Relaxed structures from a DFT study of interstitial Ge at the 90° Shockley partial in Ge (Fd-3m)

They can include metastable forms and reference structures, such as a clean host or a free molecule. Learned potentials proposed many of the starting structures, and made any amorphous part.

The defect in the dipole's cell (Ge577, charge -1, net moment 1 μB), relaxed in r2SCAN:
577
Lattice="19.6782 -19.7375 0.0104 21.9969 19.7375 -0.0297 0 0 16.0607" pbc="T T T"
Ge 20.52 -16.858 0.012
Ge 22.799 -16.024 0.011
Ge 22.702 -13.568 0.007
Ge 18.079 -12.725 0.005
Ge 24.977 -12.706 0.005
Ge 18.034 -10.259 0.004
Ge 24.939 -10.269 0.003
Ge 20.352 -9.446 0.004
Ge 20.372 -6.984 0.007
Ge 27.232 -7.028 -0.007
Ge 29.536 -6.266 0.011
Ge 8.613 -6.152 0.002
Ge 15.732 -6.154 -0.002
Ge 22.692 -6.164 0.004
Ge 29.585 -3.855 0.007
Ge 15.827 -3.686 0
Ge 22.793 -3.703 0.008
Ge 36.276 -3.73 0.012
Ge 3.833 -2.885 0.018
Ge 18.197 -2.876 0.002
Ge 25.115 -2.871 0.002
Ge 31.802 -2.886 0.031
Ge 18.51 -0.423 0.01
Ge 1.151 0.414 0.035
Ge 20.844 0.416 -0.005
Ge 7.683 2.915 -0.006
Ge 21.156 2.868 0.003
Ge 14.361 3.021 0.018
Ge 23.51 3.689 0.002
Ge 16.661 3.772 0.005
Ge 16.723 6.209 0.006
Ge 23.621 6.151 -0.002
Ge 25.97 6.95 -0.001
Ge 19.029 7.014 -0.001
Ge 25.992 9.423 -0.007
Ge 12.158 9.468 -0.014
Ge 19.047 9.463 0.001
Ge 28.326 10.239 -0.003
Ge 14.447 10.296 0.026
Ge 21.353 10.284 -0.008
Ge 21.313 12.742 -0.008
Ge 28.294 12.721 -0.013
Ge 16.692 13.559 0.003
Ge 23.622 13.559 -0.014
Ge 23.525 16.02 -0.013
Ge 18.87 16.855 -0.006
Ge 3.511 -0.418 0.083
Ge 7.956 0.445 0.07
Ge 14.401 12.742 0.057
Ge 13.917 0.644 0.275
Ge 11.602 0.651 1.307
Ge 32.635 0.426 1.622
Ge 11.047 3.005 1.842
Ge 12.197 -6.086 1.938
Ge 12.23 -3.581 1.873
Ge 32.086 2.828 1.898
Ge 8.726 7.073 1.938
Ge 17.066 -16.839 2.015
Ge 19.359 -16.012 2.02
Ge 19.248 -13.555 2.014
Ge 26.135 -13.527 1.998
Ge 14.589 -12.71 2.011
Ge 21.547 -12.737 2.013
Ge 21.5 -10.281 2.011
Ge 14.546 -10.239 2.003
Ge 28.381 -10.242 1.983
Ge 23.799 -9.455 2.012
Ge 30.698 -9.482 2.007
Ge 9.845 -9.447 2.014
Ge 16.873 -9.427 2.016
Ge 30.676 -7.061 2.014
Ge 16.887 -6.958 2.02
Ge 23.811 -7.008 2.013
Ge 9.845 -6.937 2.004
Ge 19.225 -6.156 2.017
Ge 26.115 -6.202 2.006
Ge 26.187 -3.759 2.006
Ge 5.037 -3.699 2.03
Ge 19.319 -3.694 2.023
Ge 28.505 -3.023 2.022
Ge 21.661 -2.874 2.013
Ge 35.133 -2.895 2.026
Ge 7.357 -2.833 2.04
Ge 14.671 -2.817 1.986
Ge 28.791 -0.59 2.007
Ge 21.928 -0.418 2.011
Ge 34.903 -0.437 1.963
Ge 17.479 0.426 2.038
Ge 24.288 0.393 1.971
Ge 39.387 0.433 1.988
Ge 24.664 2.841 1.999
Ge 4.278 2.883 2.013
Ge 17.719 2.883 2.014
Ge 27.076 3.606 1.987
Ge 20.042 3.707 2.01
Ge 34.386 3.735 1.976
Ge 6.522 3.768 1.979
Ge 13.276 3.902 1.997
Ge 27.154 6.094 1.991
Ge 20.15 6.165 2.005
Ge 34.269 6.192 1.987
Ge 13.303 6.307 2.009
Ge 29.526 6.873 2.013
Ge 15.61 7.049 2.01
Ge 22.473 6.989 2.001
Ge 29.522 9.389 1.995
Ge 15.606 9.48 2.016
Ge 22.504 9.452 1.999
Ge 17.9 10.296 2.004
Ge 24.828 10.268 1.995
Ge 17.855 12.742 2.002
Ge 24.798 12.737 1.996
Ge 20.146 13.566 1.998
Ge 27.12 13.568 1.994
Ge 20.045 16.02 1.991
Ge 22.33 16.848 1.99
Ge 22.03 19.312 1.998
Ge 32.925 -6.137 2.075
Ge 32.841 -3.665 2.109
Ge 15.169 -0.386 2.082
Ge 4.684 0.431 2.089
Ge 7.095 -0.36 2.196
Ge 30.797 0.287 3.106
Ge 11.74 -0.359 3.607
Ge 11.128 -2.768 3.907
Ge 9.895 3.857 3.863
Ge 9.881 6.28 3.921
Ge 20.528 -16.853 4.029
Ge 22.805 -16.015 4.03
Ge 15.767 -13.55 4.02
Ge 22.699 -13.565 4.022
Ge 18.08 -12.733 4.025
Ge 24.985 -12.735 4.016
Ge 11.013 -10.308 4.019
Ge 18.034 -10.27 4.02
Ge 24.936 -10.294 4.016
Ge 20.35 -9.458 4.021
Ge 27.227 -9.477 4
Ge 13.342 -9.426 4.003
Ge 27.214 -7.053 4.015
Ge 20.368 -6.998 4.021
Ge 13.35 -6.923 3.983
Ge 29.526 -6.325 4.026
Ge 22.682 -6.177 4.021
Ge 8.683 -6.065 4.023
Ge 15.71 -6.128 4.026
Ge 22.772 -3.722 4.018
Ge 36.308 -3.734 4.013
Ge 15.778 -3.647 4.035
Ge 8.67 -3.543 4.019
Ge 3.803 -2.894 4.026
Ge 18.169 -2.862 4.032
Ge 25.089 -2.916 4.016
Ge 25.286 -0.46 4.014
Ge 3.485 -0.428 4.034
Ge 38.294 -0.411 3.999
Ge 27.604 0.293 3.962
Ge 1.159 0.421 4.014
Ge 20.831 0.418 4.043
Ge 35.957 0.439 3.968
Ge 28.19 2.718 4.011
Ge 14.297 2.909 3.98
Ge 21.162 2.87 4.015
Ge 35.564 2.893 3.999
Ge 7.632 3.014 4.013
Ge 30.714 3.308 3.978
Ge 16.608 3.717 4.016
Ge 23.516 3.692 4
Ge 37.873 3.724 3.999
Ge 30.695 5.934 4.008
Ge 16.701 6.172 4.013
Ge 23.63 6.159 4.001
Ge 33.01 6.923 3.994
Ge 19.012 6.99 4.009
Ge 25.982 6.96 3.988
Ge 12.168 7.076 4.014
Ge 19.036 9.444 4.005
Ge 26.01 9.442 3.994
Ge 12.157 9.494 4.02
Ge 14.457 10.288 4.016
Ge 21.342 10.271 4.006
Ge 28.352 10.271 3.99
Ge 14.423 12.723 4.028
Ge 21.304 12.729 4.002
Ge 28.343 12.773 3.993
Ge 23.61 13.549 4
Ge 16.707 13.556 4.011
Ge 23.504 16.008 3.996
Ge 18.893 16.858 4
Ge 29.507 -3.925 4.05
Ge 18.47 -0.408 4.093
Ge 14.032 0.446 4.063
Ge 31.725 -3.011 4.244
Ge 8.061 0.625 4.299
Ge 31.049 -0.813 5.19
Ge 10.367 0.641 5.344
Ge 28.702 -0.718 5.906
Ge 10.931 2.983 5.87
Ge 17.059 -16.854 6.043
Ge 19.354 -16.024 6.042
Ge 19.243 -13.566 6.036
Ge 26.131 -13.515 6.039
Ge 14.565 -12.74 6.024
Ge 21.543 -12.747 6.035
Ge 14.531 -10.262 6.01
Ge 21.491 -10.294 6.032
Ge 28.386 -10.263 6.002
Ge 9.84 -9.453 6.024
Ge 23.789 -9.476 6.026
Ge 30.687 -9.469 6.039
Ge 16.863 -9.447 6.025
Ge 30.678 -7.051 6.049
Ge 16.884 -6.978 6.023
Ge 23.788 -7.035 6.031
Ge 9.841 -6.947 6.028
Ge 19.222 -6.169 6.027
Ge 26.087 -6.245 6.028
Ge 12.188 -6.094 6.006
Ge 26.102 -3.822 6.042
Ge 5.019 -3.721 6.021
Ge 19.322 -3.708 6.028
Ge 12.215 -3.591 5.984
Ge 28.391 -3.103 6.045
Ge 21.664 -2.881 6.028
Ge 35.175 -2.927 6.025
Ge 7.319 -2.83 6.014
Ge 34.92 -0.46 5.968
Ge 21.934 -0.425 6.04
Ge 24.256 0.414 6.025
Ge 39.428 0.424 5.996
Ge 4.283 2.894 6.027
Ge 17.703 2.878 6.029
Ge 24.637 2.86 6.012
Ge 13.24 3.746 5.997
Ge 20.036 3.701 6.02
Ge 27.028 3.651 5.987
Ge 34.332 3.673 6.02
Ge 6.531 3.788 6.042
Ge 27.133 6.125 5.999
Ge 34.241 6.147 6.001
Ge 13.274 6.191 6.004
Ge 20.146 6.163 6.017
Ge 29.502 6.901 5.973
Ge 8.739 7.043 5.957
Ge 15.576 7.006 6.016
Ge 22.474 6.98 6.01
Ge 22.502 9.443 6.01
Ge 29.512 9.405 5.992
Ge 15.59 9.451 6.021
Ge 17.894 10.263 6.011
Ge 24.828 10.253 6.003
Ge 17.862 12.709 6.005
Ge 24.792 12.722 6.003
Ge 27.111 13.548 5.998
Ge 20.149 13.556 6.01
Ge 20.056 16.013 6.006
Ge 22.342 16.846 6.009
Ge 22.09 19.319 6.011
Ge 32.983 -6.289 6.083
Ge 32.965 -3.876 6.136
Ge 14.624 -2.815 6.069
Ge 6.813 -0.39 6.124
Ge 4.512 0.426 6.066
Ge 17.303 0.434 6.103
Ge 32.017 2.757 6.085
Ge 14.882 -0.346 6.206
Ge 32.663 0.379 6.494
Ge 10.231 -0.392 7.62
Ge 10.847 -2.806 7.915
Ge 27.776 0.336 7.923
Ge 9.897 3.839 7.911
Ge 20.534 -16.857 8.049
Ge 22.809 -16.019 8.046
Ge 15.746 -13.569 8.038
Ge 22.711 -13.562 8.041
Ge 18.063 -12.74 8.042
Ge 24.987 -12.696 8.039
Ge 11.008 -10.306 8.035
Ge 18.022 -10.274 8.039
Ge 24.951 -10.255 8.036
Ge 13.344 -9.459 8.019
Ge 20.342 -9.455 8.039
Ge 27.252 -9.439 8.012
Ge 13.372 -6.97 7.997
Ge 20.361 -6.993 8.041
Ge 27.264 -7.001 8.031
Ge 8.61 -6.152 8.031
Ge 15.724 -6.161 8.032
Ge 22.681 -6.172 8.039
Ge 36.328 -3.792 8.012
Ge 8.525 -3.675 8.024
Ge 15.822 -3.69 8.035
Ge 22.766 -3.711 8.048
Ge 3.833 -2.889 8.047
Ge 18.191 -2.878 8.037
Ge 25.088 -2.892 8.043
Ge 18.503 -0.423 8.048
Ge 25.4 -0.439 7.992
Ge 38.349 -0.434 8
Ge 20.835 0.419 8.037
Ge 36.031 0.36 7.968
Ge 28.187 2.792 7.978
Ge 35.541 2.81 8.025
Ge 7.683 2.912 8.024
Ge 21.152 2.871 8.032
Ge 14.361 3.02 8.046
Ge 30.616 3.569 7.997
Ge 23.506 3.693 8.026
Ge 37.843 3.703 8.023
Ge 16.662 3.775 8.032
Ge 30.649 6.071 7.999
Ge 16.722 6.214 8.028
Ge 23.618 6.155 8.022
Ge 9.872 6.26 7.965
Ge 33 6.924 8.005
Ge 12.17 7.033 8.008
Ge 19.03 7.014 8.025
Ge 25.968 6.951 8.013
Ge 25.989 9.424 8.015
Ge 12.163 9.452 8.017
Ge 19.046 9.463 8.025
Ge 14.466 10.24 8.046
Ge 28.326 10.233 8.007
Ge 21.354 10.279 8.019
Ge 21.315 12.736 8.019
Ge 28.292 12.717 8.008
Ge 16.722 13.51 8.015
Ge 23.624 13.554 8.015
Ge 23.526 16.014 8.016
Ge 18.902 16.835 8.016
Ge 29.576 -6.206 8.053
Ge 29.604 -3.763 8.062
Ge 3.527 -0.421 8.12
Ge 1.177 0.415 8.079
Ge 7.953 0.443 8.101
Ge 14.443 12.664 8.075
Ge 31.926 -2.994 8.16
Ge 13.917 0.644 8.305
Ge 32.531 -0.661 8.715
Ge 11.602 0.65 9.336
Ge 34.803 -0.634 9.825
Ge 12.228 -3.579 9.903
Ge 11.048 3.002 9.872
Ge 17.07 -16.857 10.045
Ge 19.249 -13.56 10.045
Ge 26.136 -13.532 10.03
Ge 14.51 -12.801 10.041
Ge 21.549 -12.734 10.043
Ge 14.503 -10.303 10.034
Ge 21.506 -10.277 10.041
Ge 28.379 -10.254 10.015
Ge 16.84 -9.467 10.047
Ge 30.692 -9.504 10.033
Ge 9.839 -9.442 10.042
Ge 23.807 -9.443 10.043
Ge 30.68 -7.088 10.043
Ge 23.825 -6.992 10.043
Ge 9.842 -6.933 10.034
Ge 26.133 -6.175 10.036
Ge 12.194 -6.085 9.969
Ge 26.215 -3.723 10.04
Ge 35.222 -3.03 10.043
Ge 14.669 -2.815 10.019
Ge 28.723 -0.464 9.989
Ge 21.934 -0.42 10.047
Ge 24.299 0.403 10.021
Ge 39.395 0.417 10.02
Ge 4.284 2.88 10.045
Ge 17.72 2.89 10.047
Ge 24.654 2.854 10.029
Ge 34.177 3.514 10.011
Ge 27.054 3.631 10.021
Ge 20.045 3.711 10.045
Ge 6.525 3.764 10.011
Ge 13.277 3.897 10.027
Ge 34.165 6.04 10.008
Ge 27.134 6.114 10.02
Ge 20.149 6.171 10.037
Ge 13.306 6.301 10.039
Ge 29.496 6.914 10.03
Ge 15.615 7.035 10.044
Ge 22.476 6.988 10.033
Ge 8.724 7.063 9.969
Ge 29.509 9.416 10.021
Ge 22.502 9.451 10.032
Ge 17.907 10.285 10.038
Ge 24.829 10.263 10.026
Ge 17.865 12.728 10.039
Ge 24.796 12.733 10.028
Ge 20.154 13.555 10.03
Ge 27.119 13.562 10.022
Ge 20.054 16.005 10.026
Ge 22.335 16.841 10.022
Ge 22.039 19.306 10.031
Ge 19.361 -16.017 10.051
Ge 16.867 -6.987 10.052
Ge 32.974 -6.31 10.11
Ge 19.209 -6.172 10.05
Ge 32.964 -3.898 10.149
Ge 5.034 -3.704 10.06
Ge 19.307 -3.704 10.058
Ge 21.65 -2.877 10.054
Ge 28.529 -2.928 10.07
Ge 7.354 -2.834 10.071
Ge 15.168 -0.384 10.116
Ge 4.689 0.428 10.127
Ge 17.478 0.431 10.075
Ge 31.696 2.76 10.068
Ge 15.617 9.46 10.055
Ge 7.097 -0.362 10.231
Ge 31.018 0.363 10.254
Ge 11.739 -0.357 11.638
Ge 11.125 -2.766 11.938
Ge 35.819 0.351 11.903
Ge 9.896 3.852 11.894
Ge 15.743 -13.584 12.041
Ge 18.061 -12.75 12.047
Ge 24.988 -12.731 12.046
Ge 11.01 -10.306 12.043
Ge 18.027 -10.283 12.047
Ge 24.942 -10.287 12.045
Ge 20.346 -9.46 12.048
Ge 27.232 -9.466 12.028
Ge 13.336 -9.43 12.031
Ge 20.372 -6.998 12.049
Ge 27.227 -7.039 12.042
Ge 13.348 -6.925 12.011
Ge 29.535 -6.306 12.039
Ge 22.69 -6.166 12.048
Ge 22.791 -3.708 12.049
Ge 8.668 -3.542 12.05
Ge 25.113 -2.882 12.046
Ge 25.367 -0.427 12.048
Ge 38.216 -0.432 11.975
Ge 27.708 0.346 12.049
Ge 35.511 2.822 11.993
Ge 14.297 2.911 12.013
Ge 7.633 3.01 12.045
Ge 23.524 3.692 12.045
Ge 37.831 3.685 12.005
Ge 23.629 6.159 12.039
Ge 9.881 6.273 11.952
Ge 33.006 6.923 12.023
Ge 19.012 6.994 12.047
Ge 25.98 6.961 12.033
Ge 12.168 7.066 12.043
Ge 19.034 9.448 12.048
Ge 26.008 9.443 12.031
Ge 12.158 9.481 12.048
Ge 21.343 10.27 12.043
Ge 28.347 10.279 12.029
Ge 21.302 12.728 12.043
Ge 28.339 12.777 12.026
Ge 23.609 13.545 12.035
Ge 23.501 16.004 12.033
Ge 18.901 16.848 12.033
Ge 20.536 -16.855 12.055
Ge 22.81 -16.014 12.058
Ge 22.703 -13.563 12.05
Ge 8.681 -6.063 12.054
Ge 15.707 -6.13 12.056
Ge 29.56 -3.9 12.056
Ge 36.329 -3.77 12.08
Ge 15.777 -3.648 12.066
Ge 31.804 -3.022 12.129
Ge 3.801 -2.898 12.06
Ge 18.166 -2.861 12.065
Ge 3.483 -0.432 12.069
Ge 18.478 -0.406 12.124
Ge 1.155 0.417 12.05
Ge 14.03 0.449 12.095
Ge 20.845 0.419 12.082
Ge 28.174 2.791 12.059
Ge 21.167 2.872 12.051
Ge 30.61 3.586 12.105
Ge 16.608 3.719 12.052
Ge 30.649 6.081 12.067
Ge 16.702 6.174 12.055
Ge 14.468 10.247 12.067
Ge 14.445 12.666 12.098
Ge 16.715 13.528 12.058
Ge 8.063 0.622 12.332
Ge 31.265 -0.651 12.449
Ge 10.367 0.641 13.378
Ge 29.043 -0.646 13.869
Ge 10.931 2.983 13.903
Ge 17.053 -16.856 14.045
Ge 14.571 -12.733 14.045
Ge 14.536 -10.257 14.035
Ge 28.385 -10.264 14.029
Ge 16.89 -6.974 14.05
Ge 26.117 -6.192 14.049
Ge 12.189 -6.09 14.034
Ge 12.215 -3.588 14.012
Ge 7.319 -2.83 14.047
Ge 34.908 -0.457 14.004
Ge 39.357 0.414 13.998
Ge 32.023 2.788 14.029
Ge 13.239 3.748 14.03
Ge 34.334 3.684 14.019
Ge 13.274 6.193 14.039
Ge 34.25 6.154 14.025
Ge 8.738 7.043 13.985
Ge 22.475 6.979 14.048
Ge 22.502 9.443 14.047
Ge 29.507 9.435 14.043
Ge 24.828 10.253 14.042
Ge 24.792 12.722 14.038
Ge 27.111 13.548 14.035
Ge 20.141 13.563 14.05
Ge 22.334 16.849 14.044
Ge 22.044 19.317 14.028
Ge 19.351 -16.026 14.056
Ge 19.243 -13.565 14.057
Ge 26.131 -13.517 14.068
Ge 21.544 -12.741 14.058
Ge 21.5 -10.283 14.057
Ge 23.801 -9.456 14.051
Ge 30.686 -9.471 14.058
Ge 9.843 -9.447 14.054
Ge 16.867 -9.442 14.051
Ge 30.67 -7.056 14.065
Ge 23.814 -7.006 14.055
Ge 9.844 -6.942 14.056
Ge 19.229 -6.165 14.054
Ge 32.96 -6.248 14.096
Ge 32.909 -3.828 14.136
Ge 5.019 -3.721 14.055
Ge 19.332 -3.703 14.055
Ge 26.181 -3.75 14.057
Ge 28.494 -3.021 14.052
Ge 21.678 -2.875 14.058
Ge 35.14 -2.921 14.056
Ge 14.623 -2.812 14.099
Ge 21.973 -0.422 14.069
Ge 4.511 0.425 14.097
Ge 17.304 0.434 14.132
Ge 24.31 0.406 14.072
Ge 32.629 0.379 14.088
Ge 4.283 2.893 14.056
Ge 17.705 2.877 14.062
Ge 24.655 2.858 14.06
Ge 20.038 3.701 14.054
Ge 27.047 3.651 14.068
Ge 6.531 3.787 14.071
Ge 27.132 6.127 14.051
Ge 20.147 6.163 14.052
Ge 29.487 6.945 14.06
Ge 15.576 7.007 14.063
Ge 15.589 9.451 14.082
Ge 17.89 10.27 14.06
Ge 17.853 12.719 14.066
Ge 20.046 16.021 14.052
Ge 6.812 -0.391 14.157
Ge 14.883 -0.344 14.235
Ge 10.232 -0.393 15.652
Ge 10.848 -2.806 15.946
Ge 31.275 -0.481 15.886
Ge 27.929 0.294 15.934
Ge 9.897 3.844 15.942
Ge 27.235 -9.457 16.036
Ge 13.356 -9.445 16.045
Ge 13.379 -6.96 16.023
Ge 25.484 -0.425 16.043
Ge 38.306 -0.414 16.036
Ge 35.987 0.422 16.011
Ge 28.261 2.766 16.038
Ge 35.579 2.881 16.025
Ge 30.701 3.544 16.016
Ge 37.878 3.729 16.027
Ge 30.687 6.052 16.038
Ge 9.872 6.267 15.996
Ge 33.03 6.945 16.035
Ge 12.169 7.046 16.039
Ge 15.766 -13.542 16.06
Ge 11.019 -10.293 16.062
Ge 8.528 -3.675 16.055
